Relaxed surfaces of Th2Ir2Pt4Ga (C2/m)

Miller indices refer to the conventional cell with roughly a = 9.7 Å, b = 5.6 Å, c = 6.3 Å, beta = 103.9°. A slab's termination, or an adsorbate's site, needn't be the most stable one. Unless it was free, the lattice is the bulk crystal's, which may come from another functional.

A (001) slab (2 Ga, 4 Ir, 8 Pt and 4 Th atoms), relaxed in RPBE:
18
Lattice="5.6844 0 0 2.8422 4.9407 0 0 0 25.7662" pbc="T T F"
Pt 1.463 2.258 7.894
Pt 4.222 2.258 7.894
Ir 2.842 4.635 8.091
Th 5.684 4.723 8.89
Ga 5.684 1.522 9.828
Th 2.842 3.203 10.738
Ir 5.684 3.24 11.647
Pt 1.463 0.722 11.779
Pt 4.221 0.722 11.779
Pt 4.221 3.877 13.987
Pt 7.147 3.877 13.987
Ir 5.684 1.358 14.119
Th 2.842 1.395 15.028
Ga 5.684 3.077 15.938
Th 2.842 4.816 16.876
Ir 5.684 4.904 17.676
Pt 1.463 2.341 17.872
Pt 4.222 2.341 17.872

A (001) slab with H added as an adsorbate (2 Ga, 1 H, 4 Ir, 8 Pt and 4 Th atoms), relaxed in RPBE with the first 12 atoms held:
19
Lattice="5.6844 0 0 2.8422 4.9407 0 0 0 25.7662" pbc="T T F"
Pt 1.463 2.258 6.644
Pt 4.222 2.258 6.644
Ir 2.842 4.635 6.841
Th 5.684 4.723 7.64
Ga 5.684 1.522 8.578
Th 2.842 3.203 9.488
Ir 5.684 3.24 10.397
Pt 1.463 0.722 10.529
Pt 4.221 0.722 10.529
Pt 4.221 3.877 12.737
Pt 7.147 3.877 12.737
Ir 5.684 1.358 12.869
Th 2.841 1.401 13.74
Ga 5.674 3.073 14.702
Th 2.821 4.795 15.615
Ir 5.663 4.907 16.483
Pt 1.493 2.264 16.632
Pt 4.225 2.32 16.626
H 6.72 3.824 17.429

A (001) slab with H added as an adsorbate (2 Ga, 1 H, 4 Ir, 8 Pt and 4 Th atoms), relaxed in RPBE with the first 12 atoms held:
19
Lattice="5.6844 0 0 2.8422 4.9407 0 0 0 25.7662" pbc="T T F"
Pt 1.463 2.258 6.644
Pt 4.222 2.258 6.644
Ir 2.842 4.635 6.841
Th 5.684 4.723 7.64
Ga 5.684 1.522 8.578
Th 2.842 3.203 9.488
Ir 5.684 3.24 10.397
Pt 1.463 0.722 10.529
Pt 4.221 0.722 10.529
Pt 4.221 3.877 12.737
Pt 7.147 3.877 12.737
Ir 5.684 1.358 12.869
Th 2.842 1.402 13.704
Ga 5.684 3.081 14.692
Th 2.842 4.801 15.614
Ir 5.684 4.894 16.496
Pt 1.479 2.298 16.655
Pt 4.206 2.298 16.655
H 5.684 3.31 17.386

A (001) slab with CH3 added as an adsorbate (1 C, 2 Ga, 3 H, 4 Ir, 8 Pt and 4 Th atoms), relaxed in RPBE with the first 12 atoms held:
22
Lattice="5.6844 0 0 2.8422 4.9407 0 0 0 25.7662" pbc="T T F"
Pt 1.463 2.258 6.644
Pt 4.222 2.258 6.644
Ir 2.842 4.635 6.841
Th 5.684 4.723 7.64
Ga 5.684 1.522 8.578
Th 2.842 3.203 9.488
Ir 5.684 3.24 10.397
Pt 1.463 0.722 10.529
Pt 4.221 0.722 10.529
Pt 4.221 3.877 12.737
Pt 7.147 3.877 12.737
Ir 5.684 1.358 12.869
Th 2.843 1.399 13.771
Ga 5.685 3.113 14.703
Th 2.845 4.78 15.66
Pt 1.48 2.247 16.599
Pt 4.221 2.255 16.603
Ir 5.705 4.768 16.622
C 5.76 4.919 18.765
H 4.854 4.425 19.149
H 6.635 4.361 19.127
H 2.959 1.002 19.157

A (001) slab with CH3 added as an adsorbate (1 C, 2 Ga, 3 H, 4 Ir, 8 Pt and 4 Th atoms), relaxed in RPBE with the first 12 atoms held:
22
Lattice="5.6844 0 0 2.8422 4.9407 0 0 0 25.7662" pbc="T T F"
Pt 1.463 2.258 6.644
Pt 4.222 2.258 6.644
Ir 2.842 4.635 6.841
Th 5.684 4.723 7.64
Ga 5.684 1.522 8.578
Th 2.842 3.203 9.488
Ir 5.684 3.24 10.397
Pt 1.463 0.722 10.529
Pt 4.221 0.722 10.529
Pt 4.221 3.877 12.737
Pt 7.147 3.877 12.737
Ir 5.684 1.358 12.869
Th 2.833 1.401 13.727
Ga 5.72 3.071 14.724
Th 2.803 4.855 15.632
Ir 2.726 0.095 16.353
Pt 4.187 2.405 16.612
Pt 1.45 2.472 16.845
C 7.052 3.297 18.812
H 6.198 3.96 18.993
H 2.3 3.812 19.072
H 6.956 2.392 19.429
